Relaxed structures from a DFT study of B substituting for Si at the coincidence interface of B20 CoSi(001) with O-terminated α-quartz SiO2(0001)

They can include metastable forms and reference structures, such as a clean host or a free molecule. Learned potentials proposed many of the starting structures, and made any amorphous part.

A slab (BCo81O84Si115, net moment 17.9 μB), relaxed in r2SCAN with the first 53 atoms held:
281
Lattice="8.7644 0 0 -4.3822 17.5288 0 0 0 35.24" pbc="T T F"
Si 1.779 1.91 15.223
Si 1.935 6.838 15.227
Si 5.923 9.866 15.174
Si 1.665 12.05 15.224
Si -2.712 14.77 15.237
Si 5.79 0.029 15.268
Si 5.902 5.007 15.296
O 5.599 11.293 15.894
O 2.257 5.487 15.989
O 2.32 0.68 16.086
O -2.026 13.551 16.119
O 5.605 1.396 16.151
O 0.958 2.953 16.174
O -3.425 15.816 16.23
O 1.158 16.252 16.186
O 5.63 6.295 16.271
O 6.083 8.739 16.335
O 1.351 13.187 16.349
O 1.503 8 16.36
O 1.635 10.843 16.373
O 6.093 3.86 16.478
Si -2.283 12.115 17.011
Si 5.41 2.585 17.376
Si 5.689 7.503 17.513
Co 2.191 9.478 17.699
Si 1.246 11.928 17.727
Si 1.324 3.064 17.773
Si 1.353 16.142 17.834
Si -3.097 16.15 17.826
Co 2.169 0.791 17.932
Co 6.529 5.221 17.875
Co 2.159 5.287 17.875
Si 1.224 7.343 17.906
Co -2.199 9.685 18.043
Co 2.145 14.01 18.05
Co 6.538 0.801 18.093
Co -2.212 14.024 18.121
Si -0.047 0.686 18.599
Si -0.047 5.081 18.567
Si -0.059 9.455 18.641
Si 4.325 13.792 18.649
Co 3.506 2.916 18.703
Si 4.292 5.077 18.677
Si 4.324 9.534 18.676
Co -0.844 11.763 18.687
Si 4.316 0.619 18.761
Co 7.871 2.94 18.836
Co -0.959 7.318 18.767
Co 3.523 7.393 18.766
Si -0.055 13.936 18.759
Co 3.342 11.687 18.855
Co -0.933 16.084 18.909
Co 3.48 16.097 18.883
O 3.842 3.493 6.535
O -0.762 5.774 6.503
O 3.693 8.131 6.606
O -0.446 11.127 6.557
O -0.409 16.08 6.57
O 7.138 1.268 6.728
O 3.518 12.842 6.782
O 1.089 4.453 7.74
O 6.394 2.263 7.751
O 1.15 9.535 7.777
O 1.086 14.437 7.925
O 2.407 15.05 7.929
O 2.387 5.027 8.046
Si -0.183 5.532 7.991
Si 3.53 3.782 8.099
Si 3.532 8.799 8.068
O 2.456 10.096 8.082
Si -0.072 10.658 8.054
Si 3.467 13.752 8.111
Si -0.097 15.62 8.082
Si 7.648 1.362 8.265
O 4.854 14.465 8.528
O 0.299 1.997 8.613
O 4.865 9.468 8.676
O 0.429 6.81 8.758
O -1.314 9.946 8.794
O -1.334 14.912 8.834
O 2.893 2.527 8.907
O 4.757 4.415 8.935
O 7.413 4.905 8.918
O 0.468 11.809 9.045
O 0.448 16.802 9.042
O 3.003 7.638 9.066
O 7.361 0.177 9.308
O 2.984 12.823 9.344
Si 6.145 9.567 9.645
Si -2.713 14.603 9.597
Si 1.506 2.207 9.669
Si 6.116 4.526 9.793
Si 1.614 7.206 9.769
Si 1.658 12.229 10.038
Si 1.663 17.11 10.046
O 6.436 8.158 10.389
O -2.512 13.238 10.443
O 1.638 0.862 10.531
O 6.432 3.109 10.526
O 1.103 8.476 10.63
O -3.09 15.774 10.642
O 1.171 3.433 10.667
O 1.899 5.995 10.8
O 5.818 10.665 10.794
O 2.122 15.777 10.829
O 5.871 5.644 10.944
O 2.12 10.946 10.907
O 5.528 0.693 11.107
O 1.065 13.347 11.057
Si -2.833 12.094 11.518
Si -2.982 17.129 11.492
Si 1.476 4.684 11.624
Si 6.089 7.116 11.559
Si 1.509 9.653 11.632
Si 5.982 2.113 11.721
Si 1.546 14.668 11.844
O 4.739 7.595 12.314
O 4.556 12.425 12.313
O 0.132 10.045 12.376
O 4.412 17.273 12.368
O 4.739 2.746 12.519
O 0.108 4.936 12.455
O -1.689 17.076 12.457
O 2.699 4.411 12.639
O -1.652 12.008 12.64
O 0.277 15.272 12.624
O 7.242 1.889 12.715
O -1.478 7.05 12.664
O 2.622 9.179 12.694
O 2.722 14.285 12.889
Si 8.183 0.791 13.448
Si 3.841 8.4 13.371
Si -0.636 11.01 13.387
Si -0.648 16.325 13.415
Si 3.782 3.595 13.489
Si -0.536 6.008 13.468
Si 3.834 13.28 13.467
O 0.699 1.52 14.087
O 0.284 17.457 14.11
O 0.656 6.791 14.222
O 4.75 9.492 14.163
O 0.442 11.905 14.204
O 4.72 4.652 14.303
O 4.942 14.136 14.266
O -1.428 10.051 14.434
O 3.052 2.634 14.538
O 3.242 7.379 14.457
O 3.068 12.245 14.478
O -1.494 15.453 14.475
O 7.266 0.054 14.584
O 7.303 5.21 14.55
Co 1.259 2.045 20.011
Si 6.474 4.243 20.005
Si 2.147 4.271 20.012
Co 5.619 6.392 20.033
Si 2.137 8.65 20.027
Co 1.223 10.752 19.992
Co 5.621 2.048 20.084
Co 1.253 6.402 20.055
Si 6.479 8.627 20.066
Co 5.623 10.807 20.115
Si -2.287 12.99 20.093
Si 2.111 13.04 20.117
Co -3.167 15.179 20.125
Si -2.284 17.418 20.122
Si 2.132 17.411 20.128
Co 1.239 15.188 20.176
Si 3.469 2.063 20.882
Si 7.881 2.059 20.893
Co 4.371 4.189 20.947
Si -0.894 6.436 20.858
Si 3.493 6.447 20.873
Si -0.914 10.832 20.859
Si 3.488 10.828 20.914
Co 0.023 4.188 20.965
Co 0.009 8.584 20.963
Co 4.384 8.582 20.975
Co 0.008 12.95 21
Co 4.365 12.957 21.041
Si -0.912 15.21 20.979
Si 3.489 15.21 20.954
Co 0.008 17.344 21.046
Co 4.372 17.345 21.033
Co 2.177 5.114 22.207
Co 6.564 5.11 22.178
Co -2.211 9.498 22.223
Co 2.18 9.524 22.209
Co 2.172 0.739 22.273
Co 6.569 0.758 22.27
Si 1.314 2.869 22.282
Si 5.667 2.884 22.284
Si 1.309 7.249 22.265
Si 5.694 7.248 22.273
Si 1.29 11.637 22.309
Si 5.697 11.64 22.332
Co -2.232 13.891 22.261
Co 2.193 13.887 22.29
Si -3.086 16.025 22.366
Si 1.292 16.032 22.38
Co 7.789 2.95 23.146
Si -0.074 5.082 23.081
Si 4.312 5.069 23.086
Co -0.941 7.313 23.122
Co 3.451 7.3 23.125
Si 4.327 9.447 23.118
Si -0.092 9.468 23.095
Si -0.1 13.841 23.138
Si -0.074 0.692 23.155
Si 4.274 0.668 23.172
Co 3.437 2.932 23.158
Co -0.939 11.677 23.168
Co 3.421 11.711 23.189
Si 4.337 13.853 23.188
Co 3.428 16.062 23.226
Co -0.965 16.044 23.284
Co 1.232 2.029 24.44
Co 5.595 2.005 24.407
Co 1.246 6.378 24.4
Co 5.636 6.376 24.407
Si 2.155 8.603 24.433
Co 1.281 10.72 24.412
Si 2.118 4.239 24.485
Si 6.509 4.261 24.519
Si 6.524 8.617 24.504
Co 5.635 10.754 24.46
Si -2.23 13.012 24.538
Co 1.235 15.135 24.477
Co -3.098 15.174 24.55
Si 2.13 12.961 24.629
Si -2.297 17.405 24.565
Si 2.106 17.387 24.594
B -0.863 15.017 25.074
Si 3.467 2.09 25.323
Si 7.872 2.106 25.296
Co -0.012 4.239 25.324
Co 4.376 4.227 25.328
Si 3.524 6.44 25.303
Si -0.874 6.459 25.303
Co 4.399 8.543 25.333
Co -0.002 8.602 25.283
Si 3.515 10.823 25.349
Co -0.06 13.047 25.28
Si -0.791 10.869 25.425
Co 4.41 12.945 25.376
Si 3.523 15.119 25.407
Co -0.036 17.302 25.427
Co 4.306 17.397 25.355
Co 2.24 9.435 26.536
Co 6.48 0.985 26.63
Co 2.17 5.158 26.57
Co 6.557 5.201 26.609
Si 1.309 7.336 26.611
Co -2.173 9.51 26.605
Co 2.151 0.794 26.66
Co -2.207 13.885 26.687
Co 1.129 11.495 26.837
Co 2.144 13.728 26.829
Co 0.128 15.087 26.798
Co 2.142 16.25 26.782
Si 1.248 2.962 26.884
Si 5.667 7.296 26.935
Si 5.733 11.604 26.907
Si -1.729 16.176 26.917
Si 5.628 3.076 26.995
Co -3.957 16.01 27.284
Si -0.11 0.845 27.442
Co 3.429 3.025 27.446
Co 7.836 3.011 27.438
Si 4.361 0.921 27.462
Si 4.304 5.169 27.515
Co 3.414 7.303 27.481
Co -0.833 7.357 27.484
Si 4.373 9.433 27.515
Si -0.041 9.507 27.514
Co 3.493 11.566 27.483
Si -0.076 5.093 27.578
Si -0.291 13.034 27.561
Si 4.449 13.625 27.605
Si 2.912 15.202 28.591
Si 1.581 6.371 28.736
Si 1.968 10.39 28.723
